Relaxed structures from a DFT study of Sb on B's site at the coherent twin boundary on (111) in BN (F-43m)

They can include metastable forms and reference structures, such as a clean host or a free molecule. Learned potentials proposed many of the starting structures, and made any amorphous part.

A guest at one site (B191N192Sb), relaxed in r2SCAN:
384
Lattice="7.6573 -4.4209 0 0 8.8419 0 0 0 33.382" pbc="T T T"
N 3.82 -2.205 1.515
N 6.376 -2.21 1.516
N 0.001 -0.001 1.524
N 2.557 0.004 1.516
N 5.106 -0.001 1.524
N 1.283 2.211 1.516
N 3.839 2.216 1.515
N 6.384 2.205 1.516
N 0.001 4.409 1.515
N 2.553 4.42 1.524
N 5.102 4.425 1.516
N 1.275 6.626 1.516
B 5.09 -2.939 2.03
B 1.286 -0.742 2.034
B 3.825 -0.733 2.041
B 6.38 -0.743 2.041
B 0.001 1.483 2.034
B 2.569 1.482 2.03
B 5.112 1.474 2.041
B 1.279 3.677 2.041
B 3.834 3.688 2.041
B 6.373 3.679 2.034
B 0.001 5.876 2.03
B 2.547 5.895 2.041
N 5.072 -2.928 3.579
N 1.299 -0.75 3.592
N 3.825 -0.727 3.611
N 6.376 -0.746 3.611
N 0.001 1.499 3.592
N 2.587 1.493 3.579
N 5.117 1.472 3.611
N 1.284 3.675 3.611
N 3.834 3.694 3.611
N 6.36 3.671 3.593
N 0.001 5.855 3.579
N 2.542 5.893 3.611
B 6.345 -3.663 4.1
B 2.551 -1.473 4.129
B 5.086 -1.46 4.128
B 3.852 0.747 4.128
B 6.38 0.712 4.128
B 1.315 0.758 4.1
B 0.001 2.944 4.129
B 5.108 2.948 4.129
B 2.573 2.961 4.128
B 1.28 5.133 4.128
B 3.807 5.167 4.128
B 0.001 7.325 4.1
N 6.015 -3.473 5.706
N 2.527 -1.459 5.713
N 5.046 -1.417 5.711
N 6.363 0.655 5.711
N 3.909 0.76 5.711
N 1.645 0.949 5.706
N 0.001 2.916 5.713
N 2.614 3.004 5.711
N 5.132 2.962 5.713
N 1.297 5.076 5.711
N 3.75 5.181 5.711
N 0.001 6.943 5.706
Sb 0.001 -0.001 5.938
B 3.795 -2.191 6.235
B 5.106 -0.001 6.23
B 3.865 2.23 6.235
B 0.001 4.38 6.235
B 2.553 4.42 6.23
B 6.281 -2.131 6.254
B 2.673 0.047 6.254
B 6.363 2.082 6.254
B 1.378 2.29 6.254
B 4.986 4.468 6.254
B 1.296 6.503 6.254
N 3.822 -2.207 7.813
N 6.368 -2.197 7.823
N 2.573 0.004 7.823
N 5.106 -0.001 7.819
N 1.291 2.224 7.823
N 3.837 2.214 7.813
N 6.376 2.191 7.823
N 0.001 4.412 7.813
N 2.553 4.42 7.819
N 5.087 4.425 7.823
N 1.283 6.612 7.823
N 0.001 -0.001 7.941
B 5.096 -2.942 8.346
B 3.837 -0.738 8.349
B 6.379 -0.731 8.349
B 2.564 1.479 8.346
B 5.102 1.467 8.349
B 1.281 3.69 8.349
B 3.822 3.683 8.349
B 0.001 5.882 8.346
B 2.558 5.888 8.349
B 1.3 -0.75 8.367
B 0.001 1.499 8.367
B 6.359 3.671 8.367
N 5.104 -2.947 9.923
N 1.288 -0.744 9.932
N 3.833 -0.739 9.924
N 6.382 -0.733 9.924
N 0.001 1.486 9.932
N 2.555 1.474 9.923
N 5.103 1.471 9.924
N 1.278 3.688 9.924
N 3.826 3.682 9.924
N 6.371 3.677 9.932
N 0.001 5.892 9.923
N 2.557 5.892 9.924
B 3.83 -2.211 10.448
B 6.379 -2.205 10.45
B 0.001 -0.001 10.448
B 2.56 -0.001 10.45
B 5.106 -0.001 10.448
B 1.28 2.215 10.45
B 3.829 2.209 10.448
B 6.379 2.205 10.45
B 0.001 4.421 10.448
B 2.553 4.42 10.448
B 5.1 4.42 10.45
B 1.281 6.626 10.45
N 3.83 -2.211 12.007
N 6.381 -2.21 12.007
N 0.001 -0.001 12.004
N 2.555 0 12.007
N 5.106 -0.001 12.008
N 1.279 2.211 12.007
N 3.83 2.21 12.007
N 6.382 2.208 12.007
N 0.001 4.42 12.007
N 2.553 4.42 12.008
N 5.104 4.421 12.007
N 1.278 6.629 12.007
B 6.381 -3.684 12.526
B 2.554 -1.474 12.527
B 5.105 -1.474 12.528
B 1.278 0.737 12.526
B 3.83 0.737 12.528
B 6.382 0.735 12.528
B 0.001 2.947 12.527
B 2.554 2.947 12.528
B 5.105 2.946 12.527
B 1.277 5.156 12.528
B 3.829 5.158 12.528
B 0.001 7.366 12.526
N 6.382 -3.685 14.086
N 2.553 -1.474 14.087
N 5.106 -1.474 14.087
N 1.277 0.736 14.086
N 3.83 0.736 14.087
N 6.382 0.736 14.087
N 0.001 2.947 14.087
N 2.554 2.947 14.087
N 5.106 2.947 14.087
N 1.277 5.157 14.087
N 3.829 5.157 14.087
N 0.001 7.368 14.086
B 5.106 -2.948 14.607
B 1.277 -0.737 14.606
B 3.83 -0.737 14.607
B 6.382 -0.737 14.607
B 0.001 1.473 14.606
B 2.554 1.473 14.607
B 5.106 1.473 14.607
B 1.277 3.684 14.607
B 3.83 3.684 14.607
B 6.382 3.684 14.606
B 0.001 5.894 14.607
B 2.553 5.894 14.607
N 5.106 -2.948 16.166
N 1.277 -0.737 16.166
N 3.83 -0.737 16.166
N 6.382 -0.737 16.166
N 0.001 1.473 16.166
N 2.553 1.473 16.166
N 5.106 1.473 16.166
N 1.277 3.684 16.166
N 3.83 3.684 16.166
N 6.382 3.684 16.166
N 0.001 5.894 16.166
N 2.553 5.894 16.166
B 3.83 -2.211 16.686
B 6.382 -2.211 16.686
B 0.001 -0.001 16.686
B 2.553 -0.001 16.686
B 5.106 -0.001 16.686
B 1.277 2.21 16.686
B 3.83 2.21 16.686
B 6.382 2.21 16.686
B 0.001 4.42 16.686
B 2.553 4.42 16.686
B 5.106 4.42 16.686
B 1.277 6.631 16.686
N 3.83 -2.211 18.246
N 6.382 -2.211 18.245
N 0.001 -0.001 18.245
N 2.553 -0.001 18.245
N 5.106 -0.001 18.246
N 1.277 2.21 18.245
N 3.83 2.21 18.246
N 6.382 2.21 18.245
N 0.001 4.42 18.246
N 2.553 4.42 18.246
N 5.106 4.42 18.245
N 1.277 6.631 18.245
B 6.382 -3.685 18.765
B 2.553 -1.474 18.766
B 5.106 -1.474 18.766
B 1.277 0.736 18.765
B 3.83 0.736 18.766
B 6.382 0.736 18.766
B 0.001 2.947 18.766
B 2.553 2.947 18.766
B 5.106 2.947 18.766
B 1.277 5.157 18.766
B 3.83 5.157 18.766
B 0.001 7.368 18.765
N 6.382 -3.685 20.325
N 2.553 -1.474 20.325
N 5.106 -1.474 20.325
N 1.277 0.736 20.325
N 3.83 0.736 20.325
N 6.382 0.736 20.325
N 0.001 2.947 20.325
N 2.553 2.947 20.325
N 5.106 2.947 20.325
N 1.277 5.157 20.325
N 3.83 5.157 20.325
N 0.001 7.368 20.325
B 5.106 -2.948 20.845
B 1.277 -0.737 20.845
B 3.83 -0.737 20.845
B 6.382 -0.737 20.845
B 0.001 1.473 20.845
B 2.553 1.473 20.845
B 5.106 1.473 20.845
B 1.277 3.684 20.845
B 3.83 3.684 20.845
B 6.382 3.684 20.845
B 0.001 5.894 20.845
B 2.553 5.894 20.845
N 5.106 -2.948 22.404
N 1.277 -0.737 22.404
N 3.83 -0.737 22.404
N 6.382 -0.737 22.404
N 0.001 1.473 22.404
N 2.553 1.473 22.404
N 5.106 1.473 22.404
N 1.277 3.684 22.404
N 3.83 3.684 22.404
N 6.382 3.684 22.404
N 0.001 5.894 22.404
N 2.553 5.894 22.404
B 3.83 -2.211 22.924
B 6.382 -2.211 22.924
B 0.001 -0.001 22.924
B 2.553 -0.001 22.924
B 5.106 -0.001 22.924
B 1.277 2.21 22.924
B 3.83 2.21 22.924
B 6.382 2.21 22.924
B 0.001 4.42 22.924
B 2.553 4.42 22.924
B 5.106 4.42 22.924
B 1.277 6.631 22.924
N 3.83 -2.211 24.483
N 6.382 -2.211 24.483
N 0.001 -0.001 24.483
N 2.553 -0.001 24.483
N 5.106 -0.001 24.483
N 1.277 2.21 24.483
N 3.83 2.21 24.483
N 6.382 2.21 24.483
N 0.001 4.42 24.483
N 2.553 4.42 24.483
N 5.106 4.42 24.483
N 1.277 6.631 24.483
B 6.382 -3.685 25.008
B 2.553 -1.474 25.008
B 5.106 -1.474 25.008
B 1.277 0.736 25.008
B 3.83 0.736 25.008
B 6.382 0.736 25.008
B 0.001 2.947 25.008
B 2.553 2.947 25.008
B 5.106 2.947 25.008
B 1.277 5.157 25.008
B 3.83 5.157 25.008
B 0.001 7.368 25.008
N 6.382 -3.685 26.58
N 2.553 -1.474 26.58
N 5.106 -1.474 26.58
N 1.277 0.736 26.58
N 3.83 0.736 26.58
N 6.382 0.736 26.58
N 0.001 2.947 26.58
N 2.553 2.947 26.58
N 5.106 2.947 26.58
N 1.277 5.157 26.58
N 3.83 5.157 26.58
N 0.001 7.368 26.58
B 3.83 -2.211 27.103
B 6.382 -2.211 27.102
B 0.001 -0.001 27.102
B 2.553 0 27.102
B 5.106 -0.001 27.102
B 1.277 2.21 27.102
B 3.83 2.21 27.103
B 6.382 2.21 27.102
B 0.001 4.42 27.103
B 2.553 4.42 27.102
B 5.106 4.42 27.102
B 1.277 6.631 27.102
N 3.83 -2.211 28.661
N 6.382 -2.211 28.661
N 0.001 -0.001 28.66
N 2.553 0 28.661
N 5.106 -0.001 28.661
N 1.277 2.21 28.661
N 3.83 2.21 28.661
N 6.382 2.21 28.661
N 0.001 4.42 28.661
N 2.553 4.42 28.661
N 5.106 4.421 28.661
N 1.277 6.631 28.661
B 5.106 -2.948 29.181
B 1.277 -0.737 29.181
B 3.83 -0.737 29.181
B 6.382 -0.737 29.181
B 0.001 1.473 29.181
B 2.553 1.473 29.181
B 5.106 1.473 29.181
B 1.277 3.683 29.181
B 3.83 3.684 29.181
B 6.382 3.684 29.181
B 0.001 5.894 29.181
B 2.553 5.894 29.181
N 5.106 -2.948 30.741
N 1.277 -0.737 30.74
N 3.829 -0.737 30.74
N 6.382 -0.738 30.74
N 0.001 1.473 30.74
N 2.554 1.473 30.741
N 5.106 1.473 30.74
N 1.277 3.683 30.74
N 3.83 3.684 30.74
N 6.382 3.684 30.74
N 0.001 5.894 30.741
N 2.553 5.894 30.74
B 6.382 -3.685 31.261
B 2.552 -1.474 31.26
B 5.105 -1.474 31.261
B 1.277 0.736 31.261
B 3.83 0.737 31.261
B 6.382 0.735 31.261
B 0.001 2.946 31.26
B 2.554 2.947 31.261
B 5.107 2.947 31.26
B 1.277 5.156 31.261
B 3.829 5.158 31.261
B 0.001 7.368 31.261
N 6.382 -3.685 32.821
N 2.551 -1.473 32.818
N 5.104 -1.473 32.82
N 1.277 0.736 32.821
N 3.831 0.737 32.82
N 6.382 0.734 32.82
N 0.001 2.945 32.818
N 2.555 2.948 32.82
N 5.108 2.948 32.818
N 1.277 5.155 32.82
N 3.828 5.158 32.82
N 0.001 7.368 32.821
B 3.825 -2.208 33.339
B 6.38 -2.211 33.339
B 0.001 -0.001 33.344
B 2.554 0.002 33.339
B 5.106 -0.001 33.342
B 1.279 2.21 33.339
B 3.834 2.213 33.339
B 6.383 2.208 33.339
B 0.001 4.415 33.339
B 2.553 4.42 33.342
B 5.105 4.422 33.339
B 1.276 6.629 33.339

A guest at one site (B191N192Sb), relaxed in r2SCAN:
384
Lattice="7.6573 -4.4209 0 0 8.8419 0 0 0 33.382" pbc="T T T"
N 3.834 -2.206 1.527
N 6.387 -2.206 1.527
N 0.005 0.004 1.528
N 2.558 0.004 1.528
N 5.11 0.004 1.527
N 1.281 2.214 1.528
N 3.834 2.214 1.527
N 6.386 2.215 1.527
N 0.005 4.425 1.527
N 2.558 4.425 1.527
N 5.11 4.425 1.527
N 1.282 6.636 1.527
B 5.111 -2.943 2.045
B 1.282 -0.732 2.046
B 3.834 -0.732 2.046
B 6.387 -0.732 2.045
B 0.006 1.478 2.046
B 2.558 1.478 2.046
B 5.11 1.478 2.045
B 1.282 3.688 2.046
B 3.834 3.688 2.045
B 6.387 3.688 2.046
B 0.006 5.899 2.045
B 2.558 5.899 2.045
N 5.113 -2.942 3.603
N 1.284 -0.731 3.605
N 3.836 -0.731 3.605
N 6.389 -0.731 3.603
N 0.008 1.479 3.605
N 2.56 1.479 3.605
N 5.112 1.479 3.604
N 1.284 3.689 3.605
N 3.836 3.689 3.604
N 6.388 3.689 3.605
N 0.008 5.901 3.603
N 2.56 5.9 3.603
B 6.389 -3.679 4.123
B 2.561 -1.468 4.123
B 5.114 -1.468 4.121
B 1.284 0.742 4.124
B 3.836 0.743 4.123
B 6.389 0.744 4.12
B 0.008 2.953 4.123
B 2.561 2.953 4.123
B 5.112 2.953 4.123
B 1.285 5.164 4.121
B 3.838 5.163 4.12
B 0.008 7.374 4.123
N 6.39 -3.678 5.683
N 2.563 -1.468 5.682
N 5.116 -1.467 5.679
N 1.286 0.743 5.684
N 3.839 0.744 5.683
N 6.391 0.746 5.676
N 0.009 2.955 5.682
N 2.563 2.954 5.683
N 5.114 2.953 5.684
N 1.287 5.165 5.679
N 3.841 5.163 5.676
N 0.009 7.375 5.683
B 3.841 -2.208 6.195
B 6.391 -2.203 6.2
B 0.009 0.006 6.201
B 2.563 0.007 6.202
B 5.119 0.009 6.195
B 1.287 2.218 6.202
B 3.838 2.217 6.204
B 6.39 2.217 6.2
B 0.008 4.432 6.195
B 2.567 4.43 6.195
B 5.114 4.427 6.2
B 1.287 6.638 6.2
N 3.846 -2.21 7.749
N 5.126 0.009 7.749
N 0.008 4.437 7.749
N 2.57 4.436 7.749
N 6.392 -2.203 7.76
N 0.009 0.006 7.761
N 2.567 0.005 7.761
N 1.287 2.222 7.761
N 3.839 2.217 7.767
N 6.389 2.218 7.761
N 5.115 4.426 7.761
N 1.287 6.638 7.76
B 5.119 -2.946 8.284
B 1.285 -0.734 8.28
B 3.866 -0.742 8.26
B 6.398 -0.728 8.282
B 0.007 1.481 8.28
B 2.564 1.481 8.29
B 5.116 1.479 8.289
B 1.289 3.72 8.26
B 3.838 3.692 8.289
B 6.385 3.688 8.283
B 0.007 5.908 8.284
B 2.568 5.906 8.282
N 3.891 -0.758 9.799
N 1.288 3.751 9.799
N 5.123 -2.953 9.863
N 1.286 -0.741 9.854
N 6.403 -0.727 9.864
N 0 1.485 9.853
N 2.56 1.479 9.875
N 5.116 1.476 9.868
N 3.836 3.694 9.868
N 6.38 3.685 9.856
N 0.003 5.915 9.863
N 2.571 5.91 9.864
B 2.623 -0.066 10.311
B 1.253 2.306 10.31
B 3.862 -2.223 10.383
B 6.388 -2.204 10.391
B 5.134 0 10.386
B 3.84 2.218 10.396
B 6.383 2.217 10.398
B 2.566 4.448 10.386
B 5.11 4.421 10.398
B 7.648 4.417 10.367
B 0.005 4.457 10.383
B 1.285 6.636 10.391
N 2.81 -0.267 11.768
N 1.173 2.569 11.767
N 7.548 4.359 11.928
N 6.38 -2.204 11.966
N 5.152 -0.004 11.968
N 7.631 0.078 11.97
N 3.846 2.221 11.953
N 6.37 2.211 11.977
N 5.099 4.412 11.977
N 2.572 4.465 11.968
N 1.281 6.628 11.966
N 3.882 6.571 11.97
B 5.118 -1.483 12.5
B 7.604 -1.37 12.455
B 3.879 0.72 12.487
B 6.38 0.76 12.5
B 5.106 2.949 12.498
B 7.638 2.917 12.506
B 2.562 3 12.488
B 3.847 5.146 12.5
B 1.274 5.175 12.5
B 6.345 5.157 12.506
B 2.615 7.272 12.455
Sb 1.507 0.871 12.616
N 2.543 -1.468 14.073
N 5.101 -1.481 14.075
N 3.841 0.718 14.098
N 6.376 0.732 14.08
N -0.001 2.938 14.073
N 5.091 2.94 14.079
N 7.638 2.93 14.092
N 2.541 2.969 14.098
N 1.267 5.16 14.075
N 3.821 5.157 14.08
N 6.356 5.151 14.092
N 1.152 0.666 14.506
B 3.827 -0.743 14.609
B 6.372 -0.743 14.603
B 5.103 1.463 14.615
B 7.644 1.459 14.608
B 1.269 3.687 14.61
B 3.817 3.689 14.615
B 6.36 3.673 14.612
B 2.542 5.891 14.603
B 5.085 5.892 14.608
B 7.584 -2.957 14.728
B 2.555 1.476 14.673
B 1.231 8.047 14.728
N 3.815 -0.745 16.181
N 6.363 -0.741 16.178
N 2.558 1.478 16.23
N 5.096 1.471 16.182
N 7.644 1.459 16.182
N 1.261 3.678 16.181
N 3.821 3.679 16.183
N 6.368 3.677 16.183
N 2.539 5.883 16.178
N 5.085 5.892 16.182
N 7.599 -2.928 16.26
N 1.263 8.046 16.26
B 6.346 -2.203 16.738
B 2.545 -0.016 16.73
B 5.091 -0.003 16.699
B 7.641 -0.01 16.702
B 1.257 2.214 16.73
B 3.825 2.209 16.722
B 6.37 2.202 16.703
B 2.542 4.412 16.699
B 5.091 4.417 16.703
B 7.634 4.408 16.74
B 1.264 6.599 16.738
B 3.811 6.623 16.702
N 6.353 -2.209 18.289
N 2.542 -0.009 18.282
N 5.091 -0.005 18.267
N 7.643 -0.009 18.268
N 1.262 2.208 18.282
N 3.824 2.208 18.279
N 6.37 2.204 18.268
N 2.54 4.412 18.267
N 5.093 4.416 18.268
N 7.639 4.411 18.287
N 1.263 6.608 18.289
N 3.812 6.625 18.268
B 5.085 -1.476 18.796
B 7.64 -1.477 18.797
B 1.264 0.731 18.797
B 3.819 0.732 18.794
B 6.368 0.73 18.787
B 2.543 2.943 18.794
B 5.096 2.943 18.792
B 7.644 2.935 18.798
B 1.263 5.143 18.796
B 3.815 5.151 18.787
B 6.363 5.154 18.798
B 2.54 7.356 18.797
N 6.37 0.731 20.349
N 3.817 5.152 20.349
N 5.089 -1.477 20.355
N 7.644 -1.478 20.354
N 1.265 0.731 20.354
N 3.819 0.732 20.353
N 2.542 2.942 20.353
N 5.096 2.943 20.352
N 7.646 2.939 20.355
N 1.265 5.147 20.355
N 6.368 5.153 20.355
N 2.541 7.361 20.354
B 7.645 -2.952 20.872
B 3.817 -0.741 20.873
B 6.368 -0.741 20.871
B 2.543 1.469 20.871
B 5.095 1.469 20.87
B 7.646 1.466 20.871
B 1.265 3.677 20.873
B 3.819 3.679 20.87
B 6.37 3.679 20.872
B 2.541 5.887 20.871
B 5.092 5.89 20.871
B 1.265 8.099 20.872
N 7.648 -2.952 22.43
N 3.819 -0.741 22.431
N 6.371 -0.741 22.43
N 2.544 1.469 22.43
N 5.096 1.47 22.429
N 7.648 1.468 22.43
N 1.267 3.679 22.431
N 3.82 3.68 22.429
N 6.372 3.68 22.431
N 2.543 5.889 22.43
N 5.095 5.891 22.43
N 1.267 8.1 22.43
B 6.372 -2.214 22.948
B 2.544 -0.004 22.948
B 5.096 -0.004 22.948
B 7.648 -0.005 22.948
B 1.268 2.206 22.948
B 3.82 2.207 22.947
B 6.373 2.206 22.948
B 2.544 4.416 22.948
B 5.096 4.417 22.948
B 7.649 4.417 22.948
B 1.268 6.627 22.948
B 3.82 6.627 22.948
N 6.374 -2.213 24.506
N 2.545 -0.003 24.506
N 5.098 -0.003 24.506
N 7.65 -0.003 24.506
N 1.269 2.207 24.506
N 3.822 2.208 24.506
N 6.374 2.207 24.506
N 2.546 4.418 24.506
N 5.098 4.418 24.506
N 7.65 4.418 24.506
N 1.269 6.628 24.506
N 3.822 6.628 24.506
B 5.098 -1.476 25.029
B 7.651 -1.476 25.029
B 1.27 0.734 25.029
B 3.822 0.734 25.029
B 6.375 0.734 25.029
B 2.546 2.945 25.029
B 5.099 2.945 25.029
B 7.651 2.945 25.029
B 1.27 5.155 25.029
B 3.822 5.155 25.029
B 6.375 5.155 25.029
B 2.546 7.366 25.029
N 5.101 -1.475 26.6
N 7.653 -1.475 26.6
N 1.272 0.735 26.6
N 3.824 0.735 26.6
N 6.377 0.735 26.6
N 2.548 2.946 26.6
N 5.101 2.946 26.6
N 7.653 2.946 26.6
N 1.272 5.156 26.6
N 3.824 5.156 26.6
N 6.377 5.156 26.6
N 2.548 7.367 26.6
B 6.377 -2.212 27.121
B 2.549 -0.001 27.121
B 5.101 -0.001 27.121
B 7.654 -0.001 27.121
B 1.272 2.209 27.121
B 3.825 2.209 27.121
B 6.377 2.209 27.121
B 2.549 4.42 27.121
B 5.101 4.42 27.121
B 7.654 4.42 27.121
B 1.272 6.63 27.121
B 3.825 6.63 27.121
N 6.379 -2.211 28.679
N 2.551 0 28.679
N 5.103 0 28.679
N 7.655 0 28.679
N 1.274 2.21 28.679
N 3.827 2.21 28.679
N 6.379 2.21 28.679
N 2.551 4.421 28.679
N 5.103 4.421 28.679
N 7.655 4.421 28.679
N 1.274 6.631 28.679
N 3.827 6.631 28.679
B 5.104 -2.947 29.197
B 7.656 -2.947 29.197
B 1.275 -0.737 29.197
B 3.827 -0.737 29.197
B 6.38 -0.737 29.197
B 2.551 1.474 29.197
B 5.104 1.474 29.197
B 7.656 1.474 29.197
B 1.275 3.684 29.197
B 3.827 3.684 29.197
B 6.38 3.684 29.197
B 2.551 5.895 29.197
N 5.105 -2.946 30.756
N 1.277 -0.736 30.756
N 3.829 -0.736 30.756
N 6.382 -0.736 30.756
N 0.001 1.475 30.756
N 2.553 1.475 30.756
N 5.105 1.475 30.756
N 1.277 3.685 30.756
N 3.829 3.685 30.756
N 6.382 3.685 30.756
N 0.001 5.896 30.756
N 2.553 5.896 30.756
B 6.382 -3.683 31.274
B 2.554 -1.472 31.274
B 5.106 -1.472 31.274
B 1.277 0.738 31.274
B 3.83 0.738 31.274
B 6.382 0.738 31.274
B 0.001 2.949 31.274
B 2.553 2.949 31.274
B 5.106 2.949 31.274
B 1.277 5.159 31.274
B 3.83 5.159 31.274
B 0.001 7.37 31.274
N 6.384 -3.682 32.833
N 2.555 -1.471 32.833
N 5.108 -1.471 32.833
N 1.279 0.739 32.833
N 3.831 0.739 32.833
N 6.384 0.739 32.833
N 0.003 2.95 32.833
N 2.555 2.95 32.833
N 5.108 2.95 32.833
N 1.279 5.16 32.833
N 3.832 5.16 32.833
N 0.003 7.371 32.833
B 3.832 -2.207 33.351
B 6.385 -2.208 33.351
B 0.003 0.003 33.351
B 2.556 0.003 33.351
B 5.108 0.003 33.351
B 1.28 2.213 33.351
B 3.832 2.213 33.351
B 6.384 2.213 33.351
B 0.004 4.424 33.351
B 2.556 4.424 33.351
B 5.108 4.424 33.351
B 1.28 6.635 33.351
